Relaxed structures: Fd-3m ZnAl2O4(111) on Pbcm PbO(100)

2 cells of ZnAl2O4(111) on 2 of PbO(100), with [1-10] along [010]; the film is strained by −3.5% and −4.3% in the plane and +2.2% along its normal. The learned potential PET-MAD placed the film on the substrate, for up to three pairs of terminations. DFT then relaxed up to 6 Å on each side of the interface, with the rest of the substrate held and the rest of the film rigid, and the same atoms of each slab alone.

The interface (32 Al, 96 O, 32 Pb and 16 Zn atoms), relaxed in r2SCAN+rVV10:
176
Lattice="0 5.5022 0 -9.448 0 0 0 0 56" pbc="T T F"
Pb -5.893 2.788 7.566
Pb -1.169 2.788 7.566
Pb -8.255 5.42 7.564
Pb -3.531 5.42 7.564
O -8.254 3.232 8.129
O -3.53 3.232 8.129
O -5.893 4.978 8.128
O -1.169 4.978 8.128
O -8.256 0.485 9.719
O -3.532 0.485 9.719
O -5.891 2.225 9.722
O -1.167 2.225 9.722
Pb -5.891 0.038 10.283
Pb -1.167 0.038 10.283
Pb -8.252 2.67 10.287
Pb -3.528 2.67 10.287
Pb -5.905 2.809 13.495
Pb -1.181 2.809 13.495
Pb -8.267 5.444 13.495
Pb -3.543 5.444 13.495
O -8.267 3.254 14.065
O -3.543 3.254 14.065
O -5.905 4.999 14.065
O -1.181 4.999 14.065
O -8.267 0.503 15.656
O -3.543 0.503 15.656
O -5.905 2.248 15.656
O -1.181 2.248 15.656
Pb -5.905 0.058 16.227
Pb -1.181 0.058 16.227
Pb -8.267 2.693 16.227
Pb -3.543 2.693 16.227
Pb -5.905 2.809 19.41
Pb -1.181 2.809 19.41
Pb -8.267 5.444 19.41
Pb -3.543 5.444 19.41
O -8.267 3.254 19.98
O -3.543 3.254 19.98
O -5.905 4.999 19.98
O -1.181 4.999 19.98
O -8.267 0.503 21.572
O -3.543 0.503 21.572
O -5.905 2.248 21.572
O -1.181 2.248 21.572
Pb -5.905 0.058 22.142
Pb -1.181 0.058 22.142
Pb -8.267 2.693 22.142
Pb -3.543 2.693 22.142
Pb -5.946 3.202 25.1
Pb -3.567 0.339 25.257
Pb -0.86 3.296 25.535
O -3.361 3.606 25.698
O -5.701 5.251 25.75
Pb -7.893 0.473 25.878
O -8.066 3.735 26.046
O -1.005 5.417 25.994
O -5.771 2.499 27.235
O -3.346 1.001 27.39
Pb -3.722 3.142 27.722
Pb -1.358 0.402 28.136
O -1.006 2.804 28.125
O -8.041 0.886 28.159
Pb -7.596 3.145 28.255
Pb -5.487 0.337 29.107
Al -0.744 3.128 29.811
Zn -8.529 0.413 30.021
Zn -3.878 3.161 30.354
O -9.43 1.902 30.848
O -9.431 4.409 30.795
O -4.721 1.632 30.867
O -2.117 3.165 30.913
O -6.92 0.394 30.967
O -2.261 0.419 31.046
O -6.99 3.151 31.024
O -4.698 4.648 30.977
Al -3.836 0.409 31.996
Al -1.487 1.749 32.042
Al -6.231 1.78 31.986
Al -8.52 3.157 32.01
Al -6.223 4.528 32.004
Al -1.487 4.585 32.029
O -0.68 3.173 32.935
O -5.419 0.423 32.975
O -5.578 3.153 33.144
O -0.827 0.415 33.154
O -2.973 1.653 33.158
O -7.712 1.932 33.158
O -7.709 4.387 33.157
O -2.963 4.681 33.167
Zn -8.531 0.409 33.91
Zn -3.85 3.17 33.904
Al -2.267 0.413 34.412
Al -6.98 3.158 34.401
Zn -5.417 0.415 34.887
Zn -0.688 3.166 34.882
O -3.678 0.408 35.659
O -1.536 1.64 35.653
O -6.266 1.936 35.651
O -8.402 3.159 35.659
O -6.26 4.391 35.653
O -1.542 4.687 35.651
O -8.544 0.409 35.815
O -3.82 3.16 35.815
Al -0.677 0.41 36.781
Al -7.765 1.787 36.78
Al -3.038 1.787 36.78
Al -5.401 3.161 36.781
Al -7.763 4.538 36.78
Al -3.041 4.538 36.78
O -2.259 0.412 37.747
O -6.983 3.163 37.747
O -7.126 0.415 37.901
O -9.26 1.637 37.911
O -4.541 1.931 37.91
O -2.402 3.166 37.901
O -4.536 4.388 37.911
O -9.265 4.682 37.91
Zn -5.39 0.408 38.653
Zn -0.666 3.159 38.653
Al -8.55 0.411 39.159
Al -3.826 3.162 39.159
Zn -2.264 0.413 39.664
Zn -6.988 3.165 39.664
O -0.528 0.408 40.414
O -7.834 1.64 40.408
O -3.117 1.936 40.406
O -5.252 3.159 40.414
O -3.11 4.391 40.408
O -7.841 4.687 40.406
O -5.394 0.409 40.57
O -0.67 3.16 40.57
Al -6.976 0.41 41.537
Al -9.337 1.787 41.536
Al -4.615 1.787 41.535
Al -2.252 3.161 41.537
Al -9.339 4.538 41.535
Al -4.613 4.538 41.536
O -8.558 0.412 42.502
O -3.834 3.163 42.502
O -3.977 0.415 42.657
O -6.111 1.637 42.666
O -1.392 1.931 42.665
O -8.701 3.166 42.657
O -1.387 4.388 42.666
O -6.115 4.682 42.665
Zn -2.243 0.408 43.457
Zn -6.962 3.159 43.458
Al -5.407 0.409 43.932
Al -0.652 3.16 43.914
Zn -8.506 0.409 44.432
Zn -3.858 3.159 44.403
O -4.652 1.638 45.139
O -9.416 1.92 45.13
O -9.416 4.4 45.13
O -4.652 4.681 45.138
O -6.786 0.407 45.16
O -2.115 3.16 45.169
O -6.967 3.158 45.333
O -2.228 0.41 45.427
Al -3.889 0.408 46.266
Al -1.391 1.836 46.276
Al -1.39 4.485 46.274
Al -6.192 1.779 46.379
Al -8.517 3.158 46.392
Al -6.192 4.538 46.38
O -5.354 0.408 47.269
O -5.51 3.158 47.305
O -0.69 3.16 47.262
O -7.7 1.903 47.352
O -7.699 4.41 47.354
O -0.751 0.408 47.496
O -2.914 1.658 47.537
O -2.916 4.66 47.528
Zn -8.369 0.406 48.008
Zn -3.894 3.16 47.951
Al -2.177 0.405 48.459

The strained slab of Fd-3m ZnAl2O4(111) alone (32 Al, 64 O and 16 Zn atoms), relaxed in r2SCAN+rVV10:
112
Lattice="0 5.5022 0 -9.448 0 0 0 0 32" pbc="T T F"
Al -0.741 3.17 6.734
Zn -4.021 3.17 7.148
Zn -8.463 0.419 7.19
O -0.009 1.909 7.624
O -2.183 3.17 7.647
O -0.009 4.431 7.624
O -6.844 0.419 7.822
O -4.673 1.666 7.796
O -4.673 4.674 7.796
O -2.241 0.419 7.891
O -7.025 3.171 7.876
Al -3.853 0.419 8.796
Al -6.195 1.794 8.786
Al -6.195 4.546 8.786
Al -1.536 1.74 8.886
Al -8.485 3.17 8.898
Al -1.535 4.601 8.885
O -0.701 3.17 9.718
O -5.413 0.419 9.824
O -0.816 0.419 9.983
O -2.964 1.66 10.018
O -7.721 1.938 10.006
O -5.592 3.17 9.985
O -7.721 4.402 10.007
O -2.964 4.681 10.017
Zn -3.876 3.171 10.742
Zn -8.522 0.42 10.767
Al -6.969 3.17 11.241
Al -2.276 0.419 11.26
Zn -5.419 0.42 11.718
Zn -0.689 3.171 11.72
O -3.678 0.414 12.5
O -1.536 1.647 12.494
O -6.267 1.942 12.492
O -8.402 3.166 12.5
O -6.26 4.398 12.494
O -1.543 4.693 12.492
O -8.544 0.416 12.656
O -3.82 3.167 12.656
Al -0.678 0.416 13.623
Al -7.765 1.793 13.622
Al -3.039 1.793 13.622
Al -5.402 3.167 13.623
Al -7.763 4.545 13.622
Al -3.041 4.544 13.622
O -2.26 0.419 14.588
O -6.984 3.17 14.588
O -7.127 0.421 14.743
O -2.403 3.172 14.743
O -9.261 1.643 14.752
O -4.542 1.938 14.751
O -4.537 4.394 14.752
O -9.265 4.689 14.751
Zn -5.391 0.415 15.494
Zn -0.667 3.166 15.494
Al -8.551 0.417 16
Al -3.827 3.168 16
Zn -2.265 0.42 16.506
Zn -6.989 3.171 16.506
O -7.835 1.647 17.25
O -3.118 1.942 17.248
O -3.111 4.398 17.25
O -7.842 4.693 17.248
O -0.529 0.414 17.256
O -5.253 3.166 17.256
O -5.395 0.416 17.412
O -0.671 3.167 17.412
Al -6.977 0.416 18.378
Al -9.338 1.793 18.377
Al -4.616 1.793 18.377
Al -2.253 3.167 18.378
Al -9.34 4.544 18.377
Al -4.614 4.545 18.377
O -8.558 0.419 19.344
O -3.834 3.17 19.344
O -3.978 0.421 19.498
O -6.112 1.643 19.508
O -1.392 1.938 19.506
O -8.702 3.172 19.498
O -1.388 4.394 19.508
O -6.116 4.689 19.506
Zn -2.244 0.414 20.298
Zn -6.962 3.166 20.299
Al -5.407 0.415 20.773
Al -0.653 3.167 20.755
Zn -3.858 3.166 21.244
Zn -8.506 0.416 21.274
O -6.787 0.414 22.002
O -4.653 1.644 21.981
O -9.417 1.927 21.972
O -2.116 3.166 22.011
O -9.416 4.406 21.972
O -4.653 4.688 21.98
O -6.968 3.165 22.175
O -2.229 0.417 22.268
Al -3.89 0.414 23.108
Al -1.392 1.842 23.118
Al -1.391 4.492 23.116
Al -6.193 1.786 23.221
Al -8.518 3.165 23.233
Al -6.193 4.545 23.221
O -5.355 0.414 24.111
O -5.511 3.164 24.147
O -0.691 3.167 24.103
O -7.7 1.91 24.194
O -7.699 4.417 24.195
O -0.752 0.415 24.337
O -2.915 1.665 24.378
O -2.917 4.666 24.369
Zn -8.37 0.412 24.849
Zn -3.895 3.166 24.793
Al -2.177 0.411 25.3
